Relaxed structures from a DFT study of Li on Be's site in BeO (P63mc)

They can include metastable forms and reference structures, such as a clean host or a free molecule. Learned potentials proposed many of the starting structures, and made any amorphous part.

The perfect supercell (150 Be and 150 O atoms), relaxed in HSE06:
300
Lattice="13.4213 0 0 -6.7107 11.6232 0 0 0 13.0724" pbc="T T T"
Be -0.001 1.55 0
Be 2.684 1.55 0
Be 5.368 1.55 0
Be 8.052 1.55 0
Be 10.736 1.55 0
Be -1.343 3.874 0
Be 1.341 3.874 0
Be 4.026 3.874 0
Be 6.71 3.874 0
Be 9.394 3.874 0
Be -2.685 6.199 0
Be -0.001 6.199 0
Be 2.684 6.199 0
Be 5.368 6.199 0
Be 8.052 6.199 0
Be -4.027 8.524 0
Be -1.343 8.524 0
Be 1.341 8.524 0
Be 4.026 8.524 0
Be 6.71 8.524 0
Be -5.369 10.848 0
Be -2.685 10.848 0
Be -0.001 10.848 0
Be 2.684 10.848 0
Be 5.368 10.848 0
O -0.001 1.55 1.647
O 2.684 1.55 1.647
O 5.368 1.55 1.647
O 8.052 1.55 1.647
O 10.736 1.55 1.647
O -1.343 3.874 1.647
O 1.341 3.874 1.647
O 4.026 3.874 1.647
O 6.71 3.874 1.647
O 9.394 3.874 1.647
O -2.685 6.199 1.647
O -0.001 6.199 1.647
O 2.684 6.199 1.647
O 5.368 6.199 1.647
O 8.052 6.199 1.647
O -4.027 8.524 1.647
O -1.343 8.524 1.647
O 1.341 8.524 1.647
O 4.026 8.524 1.647
O 6.71 8.524 1.647
O -5.369 10.848 1.647
O -2.685 10.848 1.647
O -0.001 10.848 1.647
O 2.684 10.848 1.647
O 5.368 10.848 1.647
Be 1.341 0.775 2.179
Be 4.026 0.775 2.179
Be 6.71 0.775 2.179
Be 9.394 0.775 2.179
Be 12.079 0.775 2.179
Be -0.001 3.1 2.179
Be 2.684 3.1 2.179
Be 5.368 3.1 2.179
Be 8.052 3.1 2.179
Be 10.736 3.1 2.179
Be -1.343 5.424 2.179
Be 1.341 5.424 2.179
Be 4.026 5.424 2.179
Be 6.71 5.424 2.179
Be 9.394 5.424 2.179
Be -2.685 7.749 2.179
Be -0.001 7.749 2.179
Be 2.684 7.749 2.179
Be 5.368 7.749 2.179
Be 8.052 7.749 2.179
Be -4.027 10.074 2.179
Be -1.343 10.074 2.179
Be 1.341 10.074 2.179
Be 4.026 10.074 2.179
Be 6.71 10.074 2.179
O 1.341 0.775 3.826
O 4.026 0.775 3.826
O 6.71 0.775 3.826
O 9.394 0.775 3.826
O 12.079 0.775 3.826
O -0.001 3.1 3.826
O 2.684 3.1 3.826
O 5.368 3.1 3.826
O 8.052 3.1 3.826
O 10.736 3.1 3.826
O -1.343 5.424 3.826
O 1.341 5.424 3.826
O 4.026 5.424 3.826
O 6.71 5.424 3.826
O 9.394 5.424 3.826
O -2.685 7.749 3.826
O -0.001 7.749 3.826
O 2.684 7.749 3.826
O 5.368 7.749 3.826
O 8.052 7.749 3.826
O -4.027 10.074 3.826
O -1.343 10.074 3.826
O 1.341 10.074 3.826
O 4.026 10.074 3.826
O 6.71 10.074 3.826
Be -0.001 1.55 4.358
Be 2.684 1.55 4.358
Be 5.368 1.55 4.358
Be 8.052 1.55 4.358
Be 10.736 1.55 4.358
Be -1.343 3.874 4.358
Be 1.341 3.874 4.358
Be 4.026 3.874 4.358
Be 6.71 3.874 4.358
Be 9.394 3.874 4.358
Be -2.685 6.199 4.358
Be -0.001 6.199 4.358
Be 2.684 6.199 4.358
Be 5.368 6.199 4.358
Be 8.052 6.199 4.358
Be -4.027 8.524 4.358
Be -1.343 8.524 4.358
Be 1.341 8.524 4.358
Be 4.026 8.524 4.358
Be 6.71 8.524 4.358
Be -5.369 10.848 4.358
Be -2.685 10.848 4.358
Be -0.001 10.848 4.358
Be 2.684 10.848 4.358
Be 5.368 10.848 4.358
O -0.001 1.55 6.004
O 2.684 1.55 6.004
O 5.368 1.55 6.004
O 8.052 1.55 6.004
O 10.736 1.55 6.004
O -1.343 3.874 6.004
O 1.341 3.874 6.004
O 4.026 3.874 6.004
O 6.71 3.874 6.004
O 9.394 3.874 6.004
O -2.685 6.199 6.004
O -0.001 6.199 6.004
O 2.684 6.199 6.004
O 5.368 6.199 6.004
O 8.052 6.199 6.004
O -4.027 8.524 6.004
O -1.343 8.524 6.004
O 1.341 8.524 6.004
O 4.026 8.524 6.004
O 6.71 8.524 6.004
O -5.369 10.848 6.004
O -2.685 10.848 6.004
O -0.001 10.848 6.004
O 2.684 10.848 6.004
O 5.368 10.848 6.004
Be 1.341 0.775 6.536
Be 4.026 0.775 6.536
Be 6.71 0.775 6.536
Be 9.394 0.775 6.536
Be 12.079 0.775 6.536
Be -0.001 3.1 6.536
Be 2.684 3.1 6.536
Be 5.368 3.1 6.536
Be 8.052 3.1 6.536
Be 10.736 3.1 6.536
Be -1.343 5.424 6.536
Be 1.341 5.424 6.536
Be 4.026 5.424 6.536
Be 6.71 5.424 6.536
Be 9.394 5.424 6.536
Be -2.685 7.749 6.536
Be -0.001 7.749 6.536
Be 2.684 7.749 6.536
Be 5.368 7.749 6.536
Be 8.052 7.749 6.536
Be -4.027 10.074 6.536
Be -1.343 10.074 6.536
Be 1.341 10.074 6.536
Be 4.026 10.074 6.536
Be 6.71 10.074 6.536
O 1.341 0.775 8.183
O 4.026 0.775 8.183
O 6.71 0.775 8.183
O 9.394 0.775 8.183
O 12.079 0.775 8.183
O -0.001 3.1 8.183
O 2.684 3.1 8.183
O 5.368 3.1 8.183
O 8.052 3.1 8.183
O 10.736 3.1 8.183
O -1.343 5.424 8.183
O 1.341 5.424 8.183
O 4.026 5.424 8.183
O 6.71 5.424 8.183
O 9.394 5.424 8.183
O -2.685 7.749 8.183
O -0.001 7.749 8.183
O 2.684 7.749 8.183
O 5.368 7.749 8.183
O 8.052 7.749 8.183
O -4.027 10.074 8.183
O -1.343 10.074 8.183
O 1.341 10.073 8.183
O 4.026 10.074 8.183
O 6.71 10.074 8.183
Be -0.001 1.55 8.715
Be 2.684 1.55 8.715
Be 5.368 1.55 8.715
Be 8.052 1.55 8.715
Be 10.736 1.55 8.715
Be -1.343 3.874 8.715
Be 1.341 3.874 8.715
Be 4.026 3.874 8.715
Be 6.71 3.874 8.715
Be 9.394 3.874 8.715
Be -2.685 6.199 8.715
Be -0.001 6.199 8.715
Be 2.684 6.199 8.715
Be 5.368 6.199 8.715
Be 8.052 6.199 8.715
Be -4.027 8.524 8.715
Be -1.343 8.524 8.715
Be 1.341 8.524 8.715
Be 4.026 8.524 8.715
Be 6.71 8.524 8.715
Be -5.369 10.848 8.715
Be -2.685 10.848 8.715
Be -0.001 10.848 8.715
Be 2.684 10.848 8.715
Be 5.368 10.848 8.715
O -0.001 1.55 10.362
O 2.684 1.55 10.362
O 5.368 1.55 10.362
O 8.052 1.55 10.362
O 10.736 1.55 10.362
O -1.343 3.874 10.362
O 1.341 3.874 10.362
O 4.026 3.874 10.362
O 6.71 3.874 10.362
O 9.394 3.874 10.362
O -2.685 6.199 10.362
O -0.001 6.199 10.362
O 2.684 6.199 10.362
O 5.368 6.199 10.362
O 8.052 6.199 10.362
O -4.027 8.524 10.362
O -1.343 8.524 10.362
O 1.341 8.524 10.362
O 4.026 8.524 10.362
O 6.71 8.524 10.362
O -5.369 10.848 10.362
O -2.685 10.848 10.362
O -0.001 10.848 10.362
O 2.684 10.848 10.362
O 5.368 10.848 10.362
Be 1.341 0.775 10.894
Be 4.026 0.775 10.894
Be 6.71 0.775 10.894
Be 9.394 0.775 10.894
Be 12.079 0.775 10.894
Be -0.001 3.1 10.894
Be 2.684 3.1 10.894
Be 5.368 3.1 10.894
Be 8.052 3.1 10.894
Be 10.736 3.1 10.894
Be -1.343 5.424 10.894
Be 1.341 5.424 10.894
Be 4.026 5.424 10.894
Be 6.71 5.424 10.894
Be 9.394 5.424 10.894
Be -2.685 7.749 10.894
Be -0.001 7.749 10.894
Be 2.684 7.749 10.894
Be 5.368 7.749 10.894
Be 8.052 7.749 10.894
Be -4.027 10.074 10.894
Be -1.343 10.074 10.894
Be 1.341 10.073 10.894
Be 4.026 10.074 10.894
Be 6.71 10.074 10.894
O 1.341 0.775 12.541
O 4.026 0.775 12.541
O 6.71 0.775 12.541
O 9.394 0.775 12.541
O 12.079 0.775 12.541
O -0.001 3.1 12.541
O 2.684 3.1 12.541
O 5.368 3.1 12.541
O 8.052 3.1 12.541
O 10.736 3.1 12.541
O -1.343 5.424 12.541
O 1.341 5.424 12.541
O 4.026 5.424 12.541
O 6.71 5.424 12.541
O 9.394 5.424 12.541
O -2.685 7.749 12.541
O -0.001 7.749 12.541
O 2.684 7.749 12.541
O 5.368 7.749 12.541
O 8.052 7.749 12.541
O -4.027 10.074 12.541
O -1.343 10.074 12.541
O 1.341 10.074 12.541
O 4.026 10.074 12.541
O 6.71 10.074 12.541

A periodic cell (149 Be, 1 Li and 150 O atoms, charge +1, net moment 2 μB), relaxed in HSE06:
300
Lattice="13.4213 0 0 -6.7107 11.6232 0 0 0 13.0724" pbc="T T T"
Be -0.001 1.548 0.002
Be 2.68 1.547 0.004
Be 5.367 1.529 0.012
Be 8.053 1.529 0.012
Be 10.74 1.547 0.004
Be -1.338 3.875 0.004
Be 1.336 3.875 0.004
Be 4.007 3.88 0.014
Be 6.71 3.87 0.027
Be 9.413 3.88 0.014
Be -2.675 6.203 0.004
Be -0.001 6.201 0.002
Be 2.674 6.203 0.004
Be 5.349 6.209 0.016
Be 8.071 6.209 0.016
Be -4.021 8.528 0.003
Be -1.34 8.525 0.002
Be 1.339 8.525 0.002
Be 4.02 8.528 0.003
Be 6.71 8.529 0.004
Be -5.369 10.849 0.002
Be -2.685 10.845 0.003
Be -0.001 10.843 0.002
Be 2.684 10.845 0.002
Be 5.368 10.849 0.002
O -0.001 1.549 1.646
O 2.683 1.55 1.646
O 10.737 1.55 1.646
O 5.368 1.552 1.65
O 8.052 1.552 1.65
O -1.342 3.875 1.646
O 1.341 3.875 1.646
O 4.026 3.874 1.649
O 9.394 3.874 1.649
O -2.684 6.2 1.645
O -0.001 6.2 1.646
O 2.682 6.2 1.645
O 5.368 6.199 1.649
O 8.052 6.199 1.649
O -4.026 8.524 1.644
O -1.342 8.525 1.645
O 1.341 8.525 1.645
O 4.025 8.525 1.644
O 6.71 8.525 1.644
O -5.369 10.848 1.645
O -2.685 10.849 1.646
O -0.001 10.85 1.646
O 2.683 10.849 1.646
O 5.368 10.848 1.645
O 6.71 3.875 1.652
Be 1.34 0.775 2.179
Be 4.022 0.773 2.182
Be 6.71 0.772 2.184
Be 9.398 0.773 2.182
Be 12.08 0.775 2.179
Be -0.001 3.099 2.179
Be 2.678 3.097 2.181
Be 5.365 3.098 2.189
Be 8.055 3.098 2.189
Be 10.742 3.097 2.181
Be -1.34 5.425 2.179
Be 1.339 5.425 2.179
Be 4.018 5.425 2.179
Be 6.71 5.426 2.185
Be 9.402 5.425 2.179
Be -2.682 7.751 2.178
Be -0.001 7.75 2.179
Be 2.681 7.751 2.178
Be 5.366 7.757 2.176
Be 8.054 7.757 2.176
Be -4.027 10.076 2.178
Be -1.342 10.074 2.18
Be 1.341 10.074 2.18
Be 4.025 10.076 2.178
Be 6.71 10.078 2.177
O 1.341 0.775 3.824
O 4.025 0.776 3.824
O 6.71 0.776 3.825
O 9.395 0.777 3.824
O 12.079 0.775 3.824
O -0.001 3.1 3.823
O 2.682 3.1 3.823
O 5.371 3.104 3.835
O 8.049 3.104 3.835
O 10.738 3.1 3.823
O -1.342 5.426 3.823
O 1.34 5.426 3.823
O 4.021 5.426 3.819
O 6.71 5.424 3.834
O 9.399 5.426 3.819
O -2.684 7.751 3.823
O -0.001 7.751 3.824
O 2.682 7.751 3.823
O 5.367 7.754 3.818
O 8.053 7.754 3.818
O -4.027 10.075 3.823
O -1.342 10.075 3.824
O 1.341 10.075 3.824
O 4.025 10.075 3.823
O 6.71 10.075 3.822
Be 5.355 6.207 4.333
Be 8.065 6.207 4.332
Be -4.022 8.529 4.35
Be 4.02 8.529 4.35
Be 6.71 8.53 4.346
Be 2.682 1.55 4.357
Be 5.367 1.546 4.359
Be 8.053 1.546 4.359
Be 10.738 1.55 4.357
Be -0.001 1.551 4.356
Be -1.34 3.875 4.355
Be 1.339 3.875 4.355
Be 4.018 3.876 4.355
Be 6.71 3.87 4.366
Be 9.402 3.876 4.355
Be -2.678 6.202 4.353
Be -0.001 6.202 4.355
Be 2.677 6.202 4.353
Be -1.341 8.527 4.355
Be 1.339 8.527 4.355
Be -2.684 10.849 4.355
Be -0.001 10.849 4.358
Be 2.683 10.849 4.355
Be -5.369 10.851 4.354
Be 5.367 10.851 4.354
O -0.001 1.55 6.003
O 5.366 1.546 5.999
O 8.055 1.546 5.999
O 2.682 1.55 6.004
O 10.739 1.55 6.004
O -1.338 3.877 6
O 1.337 3.877 6
O 4.012 3.883 5.995
O 9.408 3.883 5.995
O -2.681 6.203 6.003
O -0.001 6.202 6.002
O 2.68 6.203 6.003
O 5.355 6.211 5.981
O 8.065 6.211 5.981
O -4.024 8.526 6
O -1.342 8.526 6.003
O 1.341 8.526 6.003
O 4.023 8.527 5.999
O 6.71 8.524 5.998
O -5.369 10.847 6.002
O -2.686 10.847 6.001
O 2.684 10.847 6.001
O 5.368 10.848 6.002
O -0.001 10.85 6.005
O 6.71 3.889 6.059
Be 6.71 5.463 6.413
Be 1.339 0.775 6.534
Be 4.02 0.77 6.535
Be 6.71 0.777 6.536
Be 9.4 0.77 6.535
Be 12.081 0.775 6.533
Be 0 3.099 6.533
Be 2.67 3.099 6.534
Be 5.328 3.085 6.549
Be 8.092 3.085 6.549
Be 10.751 3.099 6.534
Be -1.337 5.424 6.532
Be 1.336 5.424 6.532
Be 4.012 5.424 6.523
Be 9.409 5.423 6.523
Be -2.679 7.752 6.531
Be -0.001 7.751 6.533
Be 2.677 7.752 6.531
Be 5.36 7.764 6.509
Be 8.059 7.763 6.508
Be -4.026 10.077 6.53
Be -1.342 10.075 6.534
Be 1.341 10.076 6.534
Be 4.025 10.077 6.53
Be 6.71 10.079 6.529
O 6.711 5.702 8.106
O 1.336 0.768 8.182
O 4.007 0.75 8.182
O 6.71 0.783 8.185
O 9.413 0.75 8.182
O 12.084 0.768 8.182
O 5.228 3.04 8.159
O 8.193 3.039 8.159
O 0 3.097 8.181
O 2.645 3.097 8.182
O 10.775 3.097 8.182
O -1.338 5.425 8.182
O 1.337 5.426 8.182
O 4.02 5.425 8.183
O 9.401 5.425 8.183
O -2.683 7.748 8.183
O -0.001 7.75 8.182
O 2.681 7.749 8.183
O 5.367 7.758 8.173
O 8.051 7.756 8.173
O -4.031 10.065 8.18
O -1.342 10.073 8.183
O 1.341 10.073 8.183
O 4.03 10.066 8.18
O 6.71 10.07 8.181
Li 6.711 3.836 8.56
Be -0.001 1.548 8.713
Be 2.673 1.544 8.71
Be 5.343 1.54 8.703
Be 8.078 1.54 8.703
Be 10.747 1.544 8.71
Be 3.985 3.85 8.707
Be 9.436 3.849 8.707
Be -1.327 3.873 8.715
Be 1.326 3.873 8.715
Be -2.663 6.2 8.714
Be 0 6.203 8.714
Be 2.662 6.2 8.714
Be 5.268 6.25 8.748
Be 8.153 6.247 8.749
Be -3.998 8.538 8.72
Be -1.336 8.527 8.714
Be 1.334 8.527 8.714
Be 3.997 8.539 8.719
Be 6.709 8.542 8.719
Be -5.37 10.85 8.714
Be -2.685 10.841 8.714
Be 2.684 10.841 8.714
Be 5.368 10.85 8.714
Be -0.001 10.853 8.712
O -0.001 1.548 10.362
O 2.68 1.548 10.362
O 5.361 1.546 10.366
O 8.059 1.546 10.366
O 10.74 1.547 10.362
O -1.337 3.876 10.364
O 1.336 3.876 10.364
O 4.014 3.871 10.368
O 9.406 3.871 10.368
O -2.684 6.198 10.362
O -0.001 6.201 10.361
O 2.683 6.198 10.362
O 5.364 6.198 10.363
O 8.056 6.198 10.363
O -4.026 8.522 10.359
O -1.342 8.523 10.361
O 1.341 8.523 10.361
O 4.024 8.522 10.359
O 6.71 8.52 10.36
O -5.37 10.845 10.361
O -2.687 10.843 10.362
O -0.001 10.85 10.361
O 2.685 10.843 10.362
O 5.368 10.845 10.361
O 6.71 3.872 10.605
Be 1.338 0.773 10.895
Be 4.014 0.761 10.895
Be 6.71 0.768 10.895
Be 9.406 0.761 10.895
Be 12.082 0.773 10.895
Be 5.275 3.045 10.924
Be 8.146 3.044 10.924
Be -0.001 3.097 10.897
Be 2.661 3.093 10.897
Be 10.759 3.093 10.897
Be -1.336 5.423 10.897
Be 1.335 5.423 10.897
Be 4.005 5.418 10.907
Be 9.416 5.417 10.907
Be 6.71 5.523 10.938
Be -2.677 7.749 10.897
Be -0.001 7.749 10.895
Be 2.676 7.749 10.897
Be 5.36 7.77 10.904
Be 8.06 7.77 10.904
Be -4.027 10.076 10.897
Be -1.342 10.072 10.895
Be 1.34 10.072 10.895
Be 4.026 10.076 10.897
Be 6.71 10.08 10.896
O 1.341 0.773 12.54
O 4.025 0.774 12.541
O 6.71 0.775 12.542
O 9.395 0.774 12.541
O 12.079 0.773 12.54
O -0.001 3.098 12.542
O 2.682 3.099 12.542
O 10.738 3.099 12.542
O -1.342 5.424 12.541
O 1.341 5.424 12.541
O 4.024 5.424 12.544
O 9.396 5.424 12.544
O -2.684 7.749 12.539
O -0.001 7.749 12.54
O 2.683 7.749 12.539
O 5.367 7.748 12.54
O 8.053 7.748 12.54
O -4.027 10.072 12.539
O -1.343 10.073 12.54
O 1.341 10.073 12.54
O 4.026 10.072 12.539
O 6.71 10.072 12.539
O 5.364 3.098 12.553
O 8.056 3.098 12.553
O 6.71 5.429 12.552

A periodic cell (149 Be, 1 Li and 150 O atoms, net moment 1 μB), relaxed in HSE06:
300
Lattice="13.4213 0 0 -6.7107 11.6232 0 0 0 13.0724" pbc="T T T"
Be -0.001 1.549 0.001
Be 2.681 1.548 0.002
Be 5.367 1.534 0.009
Be 8.053 1.534 0.009
Be 10.739 1.548 0.001
Be -1.34 3.875 0.001
Be 1.338 3.875 0.001
Be 4.011 3.882 0.009
Be 6.71 3.875 0.021
Be 9.409 3.882 0.009
Be -2.68 6.202 0.001
Be -0.001 6.2 0
Be 2.679 6.202 0.001
Be 5.354 6.208 0.009
Be 8.066 6.208 0.009
Be -4.025 8.526 0.001
Be -1.342 8.523 0
Be 1.341 8.523 0
Be 4.023 8.526 0.001
Be 6.71 8.527 0.002
Be -5.37 10.849 0.001
Be -2.686 10.845 0.001
Be -0.001 10.843 0.001
Be 2.684 10.845 0.001
Be 5.368 10.849 0.001
O -0.001 1.55 1.646
O 2.683 1.55 1.645
O 10.737 1.55 1.645
O 5.368 1.551 1.648
O 8.052 1.551 1.648
O -1.343 3.875 1.645
O 1.341 3.875 1.645
O 4.026 3.874 1.648
O 6.71 3.875 1.649
O 9.394 3.874 1.648
O -2.685 6.199 1.645
O -0.001 6.199 1.645
O 2.683 6.199 1.645
O 5.368 6.199 1.648
O 8.052 6.199 1.648
O -4.027 8.524 1.645
O -1.343 8.524 1.645
O 1.341 8.524 1.645
O 4.025 8.524 1.645
O 6.71 8.524 1.645
O -5.369 10.849 1.646
O -2.685 10.848 1.645
O -0.001 10.848 1.645
O 2.683 10.848 1.645
O 5.368 10.849 1.646
Be 1.341 0.775 2.18
Be 4.023 0.773 2.181
Be 6.71 0.772 2.183
Be 9.397 0.773 2.181
Be 12.079 0.775 2.18
Be -0.001 3.099 2.179
Be 2.681 3.098 2.181
Be 5.367 3.099 2.191
Be 8.053 3.099 2.191
Be 10.739 3.098 2.181
Be -1.342 5.425 2.179
Be 1.341 5.425 2.179
Be 4.023 5.426 2.183
Be 6.71 5.425 2.191
Be 9.397 5.426 2.183
Be -2.684 7.749 2.179
Be -0.001 7.749 2.179
Be 2.683 7.749 2.179
Be 5.368 7.752 2.181
Be 8.052 7.752 2.181
Be -4.027 10.074 2.179
Be -1.343 10.073 2.179
Be 1.342 10.073 2.179
Be 4.026 10.074 2.179
Be 6.71 10.075 2.18
O 1.341 0.775 3.824
O 4.024 0.774 3.822
O 6.71 0.773 3.821
O 9.396 0.774 3.822
O 12.079 0.775 3.824
O -0.001 3.099 3.822
O 2.682 3.099 3.822
O 5.37 3.101 3.833
O 8.05 3.101 3.833
O 10.738 3.099 3.822
O -1.342 5.425 3.823
O 1.341 5.425 3.823
O 4.024 5.425 3.821
O 6.71 5.422 3.833
O 9.396 5.425 3.821
O -2.684 7.749 3.823
O -0.001 7.749 3.823
O 2.683 7.749 3.823
O 5.368 7.751 3.822
O 8.052 7.751 3.822
O -4.027 10.074 3.822
O -1.343 10.073 3.823
O 1.341 10.073 3.823
O 4.026 10.074 3.822
O 6.71 10.074 3.824
Be -0.001 1.55 4.357
Be 2.683 1.55 4.359
Be 5.367 1.546 4.36
Be 8.053 1.546 4.36
Be 10.737 1.55 4.359
Be -1.342 3.875 4.357
Be 1.34 3.875 4.357
Be 4.022 3.876 4.36
Be 6.71 3.875 4.39
Be 9.398 3.876 4.36
Be -2.684 6.2 4.358
Be -0.001 6.199 4.357
Be 2.683 6.2 4.358
Be 5.365 6.201 4.36
Be 8.055 6.201 4.36
Be -4.026 8.525 4.357
Be -1.342 8.524 4.357
Be 1.341 8.524 4.357
Be 4.025 8.525 4.357
Be 6.71 8.524 4.359
Be -5.369 10.848 4.357
Be -2.685 10.847 4.357
Be -0.001 10.847 4.358
Be 2.684 10.847 4.357
Be 5.368 10.848 4.357
O 2.682 1.549 6.003
O 5.365 1.536 5.994
O 8.055 1.536 5.994
O 10.738 1.549 6.003
O -0.001 1.55 6.002
O -1.338 3.876 5.999
O 1.337 3.876 5.999
O 4.012 3.879 5.994
O 9.408 3.879 5.994
O -2.681 6.201 6.002
O -0.001 6.2 6.002
O 2.68 6.201 6.002
O 5.357 6.209 5.994
O 8.063 6.209 5.994
O -4.023 8.527 5.999
O -1.342 8.523 6.002
O 1.341 8.523 6.002
O 4.022 8.527 5.999
O 6.71 8.526 6.003
O -5.369 10.848 6.002
O -2.686 10.844 5.999
O -0.001 10.844 6.002
O 2.684 10.844 5.999
O 5.368 10.848 6.002
O 6.71 3.875 6.051
Be 1.341 0.774 6.535
Be 4.023 0.768 6.537
Be 6.71 0.774 6.535
Be 9.397 0.768 6.537
Be 12.079 0.774 6.535
Be -0.001 3.101 6.534
Be 2.676 3.101 6.537
Be 10.744 3.101 6.537
Be -1.342 5.425 6.535
Be 1.34 5.425 6.535
Be 4.025 5.425 6.535
Be 9.395 5.425 6.535
Be -2.684 7.75 6.535
Be -0.001 7.749 6.534
Be 2.682 7.75 6.535
Be 5.363 7.755 6.537
Be 8.057 7.755 6.537
Be -4.026 10.073 6.535
Be -1.343 10.072 6.535
Be 1.341 10.072 6.535
Be 4.025 10.073 6.535
Be 6.71 10.075 6.535
Be 5.337 3.082 6.551
Be 8.083 3.082 6.551
Be 6.71 5.46 6.551
O 4.005 0.744 8.182
O 9.415 0.744 8.182
O 1.336 0.772 8.182
O 6.71 0.773 8.182
O 12.084 0.772 8.182
O 5.223 3.016 8.153
O 8.197 3.016 8.153
O -0.001 3.1 8.181
O 2.646 3.098 8.182
O 10.774 3.098 8.182
O -1.34 5.427 8.182
O 1.339 5.427 8.182
O 4.024 5.425 8.182
O 9.396 5.425 8.182
O 6.71 5.592 8.153
O -0.001 7.749 8.182
O -2.681 7.75 8.182
O 2.68 7.75 8.182
O 5.351 7.782 8.182
O 8.069 7.782 8.182
O -4.027 10.074 8.181
O -1.342 10.07 8.182
O 1.341 10.07 8.182
O 4.026 10.073 8.181
O 6.71 10.08 8.182
Li 6.71 3.874 8.479
Be -0.001 1.55 8.712
Be 2.677 1.546 8.707
Be 5.342 1.54 8.697
Be 8.078 1.54 8.697
Be 10.743 1.546 8.707
Be -1.332 3.876 8.712
Be 1.331 3.876 8.712
Be 4.004 3.857 8.697
Be 9.416 3.858 8.697
Be -2.686 6.198 8.71
Be -0.001 6.201 8.712
Be 2.685 6.199 8.71
Be 5.372 6.226 8.697
Be 8.048 6.226 8.697
Be -4.021 8.532 8.712
Be -1.341 8.523 8.712
Be 1.34 8.523 8.712
Be 4.02 8.532 8.712
Be 6.71 8.531 8.707
Be -5.369 10.848 8.712
Be -2.689 10.839 8.712
Be -0.001 10.85 8.71
Be 2.688 10.839 8.712
Be 5.368 10.848 8.712
O 2.682 1.549 10.362
O 5.362 1.543 10.366
O 8.058 1.543 10.366
O 10.738 1.549 10.362
O -0.001 1.55 10.362
O -1.338 3.877 10.364
O 1.337 3.877 10.364
O 4.017 3.873 10.366
O 9.404 3.873 10.366
O -2.684 6.199 10.362
O -0.001 6.201 10.362
O 2.683 6.199 10.362
O 5.365 6.208 10.366
O 8.055 6.208 10.366
O -4.023 8.527 10.364
O -1.341 8.523 10.362
O 1.34 8.523 10.362
O 4.021 8.527 10.364
O 6.71 8.526 10.362
O -5.369 10.848 10.362
O -2.685 10.843 10.364
O -0.001 10.848 10.362
O 2.684 10.843 10.364
O 5.368 10.848 10.362
O 6.71 3.874 10.601
Be 1.339 0.774 10.892
Be 4.017 0.762 10.892
Be 6.71 0.769 10.891
Be 9.403 0.762 10.892
Be 12.081 0.774 10.892
Be 5.28 3.049 10.913
Be 8.14 3.049 10.913
Be -0.001 3.1 10.894
Be 2.668 3.098 10.892
Be 10.752 3.098 10.892
Be -1.341 5.426 10.892
Be 1.34 5.426 10.892
Be 4.02 5.427 10.891
Be 9.4 5.427 10.891
Be 6.71 5.526 10.914
Be -2.682 7.75 10.892
Be -0.001 7.749 10.893
Be 2.681 7.75 10.892
Be 5.361 7.763 10.892
Be 8.059 7.763 10.892
Be -4.027 10.074 10.894
Be -1.342 10.071 10.892
Be 1.341 10.071 10.892
Be 4.026 10.074 10.894
Be 6.71 10.076 10.892
O 1.341 0.775 12.54
O 4.025 0.774 12.541
O 6.71 0.774 12.542
O 9.395 0.774 12.541
O 12.079 0.775 12.54
O -0.001 3.099 12.541
O 2.682 3.1 12.541
O 5.364 3.097 12.549
O 8.056 3.098 12.548
O 10.738 3.1 12.541
O -1.342 5.425 12.54
O 1.341 5.425 12.54
O 4.025 5.425 12.542
O 6.71 5.429 12.549
O 9.395 5.425 12.542
O -2.684 7.749 12.54
O -0.001 7.749 12.54
O 2.683 7.749 12.54
O 5.367 7.75 12.541
O 8.053 7.75 12.541
O -4.027 10.074 12.541
O -1.343 10.073 12.54
O 1.341 10.073 12.54
O 4.026 10.074 12.541
O 6.71 10.074 12.54
